Relaxed surfaces of Li3Sr3Ni4N4 (Immm)

Miller indices refer to the conventional cell with roughly a = 3.9 Å, b = 6.9 Å, c = 16.3 Å. A slab's termination, or an adsorbate's site, needn't be the most stable one. Unless it was free, the lattice is the bulk crystal's, which may come from another functional.

A (001) slab (6 Li, 8 N, 8 Ni and 6 Sr atoms), relaxed in LDA:
28
Lattice="3.9208 0 0 0 6.8981 0 0 0 30.6843" pbc="T T F"
Sr 0 0 7.815
Li 0 3.449 9.023
Ni 1.96 1.736 9.308
N 1.96 3.449 9.284
Ni 1.96 5.162 9.308
N 1.96 0 9.371
Li 1.96 3.449 11.23
Sr 0 0 11.291
Li 0 3.449 13.123
N 1.96 0 13.168
Ni 1.96 1.724 13.216
N 1.96 3.449 13.209
Ni 1.96 5.174 13.216
Sr 0 0 14.842
Sr 1.96 3.449 15.843
N 0 0 17.475
Ni 0 1.725 17.468
N 0 3.449 17.517
Ni 0 5.173 17.468
Li 1.96 0 17.561
Sr 1.96 3.449 19.393
Li 0 0 19.454
N 0 3.449 21.313
N 0 0 21.401
Ni 0 1.713 21.376
Ni 0 5.185 21.376
Li 1.96 0 21.661
Sr 1.96 3.449 22.87

A (103) slab (24 Li, 32 N, 32 Ni and 24 Sr atoms), relaxed in LDA:
112
Lattice="10.6301 0 0 4.4764 13.0499 0 0 0 28.1207" pbc="T T F"
Li 4.819 12.929 7.578
Sr 4.854 2.009 8.219
Sr 7.103 8.479 8.24
Li 8.127 0.862 8.268
Li 10.503 7.335 8.345
N 2.576 2.779 8.947
N 6.051 12.514 8.949
Ni 2.102 1.111 8.965
Ni 3.189 4.401 8.987
N 3.738 6.015 8.954
Ni 4.311 7.62 8.991
N 4.828 9.275 8.954
Ni 5.471 10.885 8.968
Sr 10.628 3.548 9.434
Sr 12.939 10.25 9.434
N 6.884 1.286 9.665
Ni 7.527 2.9 9.712
Ni 8.696 6.122 9.683
N 9.186 7.79 9.659
Ni 9.835 9.403 9.682
Ni 10.889 12.665 9.709
N 8.201 4.479 9.754
N 10.46 11.002 9.75
Sr 5.811 5.3 10.291
Sr 8.078 11.816 10.295
Li 2.5 6.439 10.374
Li 4.741 12.96 10.357
Li 8.434 0.756 10.853
Li 10.635 7.291 10.939
Li 5.929 1.611 11.343
Li 8.172 8.14 11.318
Sr 2.765 2.714 11.464
Sr 4.996 9.212 11.474
N 11.006 3.516 12.038
N 13.247 10.046 12.037
N 9.924 0.243 12.064
Ni 10.479 1.871 12.076
Ni 11.592 5.141 12.063
N 12.157 6.77 12.057
Ni 12.711 8.403 12.063
Ni 13.84 11.667 12.075
Sr 8.484 4.38 12.487
Sr 10.729 10.909 12.489
Ni 4.263 0.359 12.902
N 4.816 1.995 12.901
Ni 5.383 3.626 12.903
N 5.976 5.244 12.908
Ni 6.509 6.882 12.894
N 7.067 8.516 12.891
Ni 7.631 10.147 12.894
N 8.218 11.767 12.911
Sr 3.61 6.054 13.509
Sr 5.852 12.579 13.508
Li 8.771 0.638 13.586
Li 11.036 7.154 13.601
Li 8.54 8.01 14.05
Li 6.281 1.491 14.071
Li 3.785 2.348 14.52
Li 6.05 8.864 14.534
Sr 11.211 3.448 14.612
Sr 13.445 9.972 14.612
N 7.754 0.986 15.23
Ni 8.312 2.619 15.227
N 8.845 4.258 15.213
Ni 9.438 5.875 15.218
N 10.005 7.506 15.22
Ni 10.558 9.142 15.219
N 11.08 10.784 15.21
Ni 11.667 12.404 15.227
Sr 6.338 5.121 15.633
Sr 8.569 11.642 15.632
Ni 4.342 7.63 16.045
Ni 5.458 10.884 16.045
Ni 2.11 1.098 16.057
N 2.664 2.731 16.063
Ni 3.23 4.361 16.057
N 3.815 5.986 16.083
N 4.897 9.258 16.057
N 6.051 12.506 16.083
Sr 9.826 0.289 16.647
Sr 12.056 6.788 16.657
Li 6.649 1.362 16.802
Li 8.892 7.89 16.778
Li 4.186 2.21 17.182
Li 6.388 8.746 17.268
Li 1.692 3.062 17.746
Sr 9.01 4.201 17.83
Li 3.927 9.591 17.764
Sr 11.219 10.735 17.826
Ni 4.987 0.098 18.439
Ni 6.126 3.38 18.438
N 6.62 5.023 18.366
Ni 7.294 6.601 18.409
Ni 8.408 9.886 18.411
N 8.837 11.549 18.371
N 5.635 1.711 18.462
N 7.938 8.215 18.456
Sr 4.193 5.954 18.686
Sr 6.359 12.301 18.687
Ni 10.511 1.881 19.13
Ni 11.632 5.101 19.134
N 9.993 0.227 19.167
N 11.084 3.487 19.167
N 12.245 6.723 19.174
Ni 12.72 8.391 19.156
N 13.247 10.037 19.172
Ni 13.826 11.667 19.152
Li 4.318 2.167 19.776
Sr 7.719 1.022 19.881
Sr 9.968 7.492 19.901
Li 6.694 8.639 19.853
Li 3.848 9.622 20.543

A (101) slab (18 Li, 24 N, 24 Ni and 18 Sr atoms), relaxed in LDA:
84
Lattice="9.0693 0 0 -3.8226 12.7597 0 0 0 26.8367" pbc="T T F"
Sr 1.46 3.139 8.022
Li 4.835 5.392 8.127
Li -1.495 11.886 8.154
Sr 5.017 1.682 8.427
Sr -1.445 8.049 8.444
N 7.19 0.756 9.268
Ni 7.917 2.328 9.318
N -0.456 3.92 9.323
Ni 0.157 5.547 9.307
N 0.751 7.174 9.266
Ni 1.36 8.795 9.319
N 2.026 10.359 9.303
Ni 2.661 11.935 9.328
Li 5.134 12.687 9.332
Li 2.595 6.517 9.353
Ni 2.358 0.887 9.896
N 3.017 2.49 9.904
Ni 3.693 4.087 9.903
N 4.345 5.691 9.944
N -2.134 12.049 9.942
Ni 5.12 7.235 9.968
N 5.781 8.813 10.007
Ni -2.666 10.405 9.964
Sr 6.699 4.706 10.721
Sr 0.199 11.109 10.789
Li 6.939 0.856 11.177
Li 0.504 7.277 11.177
Sr 3.538 9.736 11.368
Sr 0.824 3.387 11.613
Li 3.825 5.885 11.825
Li -2.63 12.269 11.829
Sr 4.095 2.045 12.242
Sr -2.307 8.409 12.322
N 1.359 10.63 13.038
N 6.431 1.086 13.061
Ni 7.098 2.676 13.056
N -1.264 4.249 13.053
Ni -0.641 5.855 13.066
N 0.01 7.455 13.072
Ni 0.671 9.051 13.065
Ni 1.961 12.245 13.057
Li 8.222 0.348 13.418
Li 1.776 6.728 13.418
Ni 1.59 1.211 13.78
N 2.192 2.826 13.799
Ni 2.88 4.405 13.771
N 3.541 6.002 13.765
Ni 4.193 7.601 13.771
N 4.816 9.208 13.784
Ni 5.523 10.78 13.781
N -2.879 12.371 13.776
Sr 5.859 5.048 14.515
Sr -0.543 11.412 14.595
Li 6.182 1.187 15.008
Li -0.273 7.572 15.012
Sr 2.728 10.069 15.224
Sr 0.013 3.721 15.469
Li 3.048 6.18 15.66
Li -3.388 12.601 15.66
Sr 3.353 2.347 16.048
Sr 5.922 8.751 16.116
N 6.84 4.644 16.83
N 5.686 1.408 16.894
Ni 6.217 3.052 16.873
Ni -1.569 6.222 16.869
N -0.793 7.765 16.892
Ni -0.141 9.369 16.934
N 0.535 10.966 16.933
Ni 1.194 12.569 16.941
Li 7.487 0.77 17.505
Ni 0.891 1.522 17.509
N 1.525 3.098 17.534
Ni 2.191 4.662 17.518
Li 0.957 6.94 17.484
Ni 3.394 7.91 17.53
N 4.008 9.536 17.514
Ni 4.704 11.128 17.519
N 2.801 6.283 17.571
N -3.638 12.7 17.569
Sr 4.997 5.407 18.393
Sr -1.466 11.775 18.409
Li 5.047 1.57 18.683
Li -1.283 8.065 18.709
Sr 2.092 10.318 18.815

A (100) slab (18 Li, 24 N, 24 Ni and 18 Sr atoms), relaxed in LDA:
84
Lattice="6.8981 0 0 0 16.3112 0 0 0 25.2021" pbc="T T F"
Li 0 0 7.365
Sr 0 4.352 7.564
Li 3.449 6.35 7.594
Li 3.449 9.961 7.594
Sr 0 11.959 7.564
N 0 1.906 7.908
N 3.449 1.921 7.941
Sr 0 8.156 7.892
N 0 14.405 7.908
N 3.449 14.39 7.941
Ni 1.741 1.94 7.967
Ni 5.157 1.94 7.967
Ni 1.741 14.371 7.967
Ni 5.157 14.371 7.967
N 0 6.169 9.458
Ni 1.725 6.159 9.465
N 3.449 6.18 9.509
Ni 5.173 6.159 9.465
Li 3.449 8.156 9.505
N 0 10.142 9.458
N 3.449 10.131 9.509
Ni 1.725 10.153 9.465
Ni 5.173 10.153 9.465
Sr 3.449 0 9.747
Li 0 1.731 9.826
Sr 3.449 3.577 9.768
Sr 3.449 12.734 9.768
Li 0 14.58 9.826
Sr 0 4.558 11.499
Li 3.449 6.263 11.466
Sr 0 8.156 11.546
Li 3.449 10.048 11.466
Sr 0 11.754 11.499
N 0 1.948 11.785
Ni 1.727 1.942 11.797
N 3.449 1.902 11.778
Ni 5.171 1.942 11.797
N 0 14.363 11.785
Ni 1.727 14.369 11.797
N 3.449 14.409 11.778
Ni 5.171 14.369 11.797
Li 0 0 11.857
Li 3.449 8.156 13.345
Ni 1.722 6.213 13.405
N 3.449 6.207 13.417
Ni 5.176 6.213 13.405
N 0 6.253 13.424
N 0 10.058 13.424
Ni 1.722 10.098 13.405
N 3.449 10.104 13.417
Ni 5.176 10.098 13.405
Sr 3.449 0 13.656
Li 0 1.892 13.736
Sr 3.449 3.598 13.703
Sr 3.449 12.713 13.703
Li 0 14.419 13.736
Sr 0 4.578 15.434
Li 3.449 6.424 15.376
Li 3.449 9.887 15.376
Sr 0 11.733 15.434
Sr 0 8.156 15.456
Li 0 0 15.697
N 0 1.976 15.693
Ni 1.724 1.997 15.737
N 3.449 1.986 15.744
Ni 5.174 1.997 15.737
N 0 14.336 15.693
Ni 1.724 14.314 15.737
N 3.449 14.325 15.744
Ni 5.174 14.314 15.737
Ni 1.708 6.215 17.236
Ni 5.19 6.215 17.236
Ni 1.708 10.096 17.236
Ni 5.19 10.096 17.236
Sr 3.449 0 17.31
N 0 6.234 17.261
N 3.449 6.249 17.294
N 0 10.077 17.261
N 3.449 10.062 17.294
Li 0 1.806 17.608
Sr 3.449 3.804 17.638
Sr 3.449 12.508 17.638
Li 0 14.505 17.608
Li 3.449 8.156 17.837
